Relaxed crystal structures

NaPrTe2 (I4/mcm), relaxed in r2SCAN+rVV10:
{"group": "I4/mcm", "cell": {"a": 7.75, "c": 7.796}, "sites": [["Pr", "4a", 0, 0, 0.25], ["Na", "4b", 0, 0.5, 0.25], ["Te", "8h", 0.2126, 0.7126, 0]]}
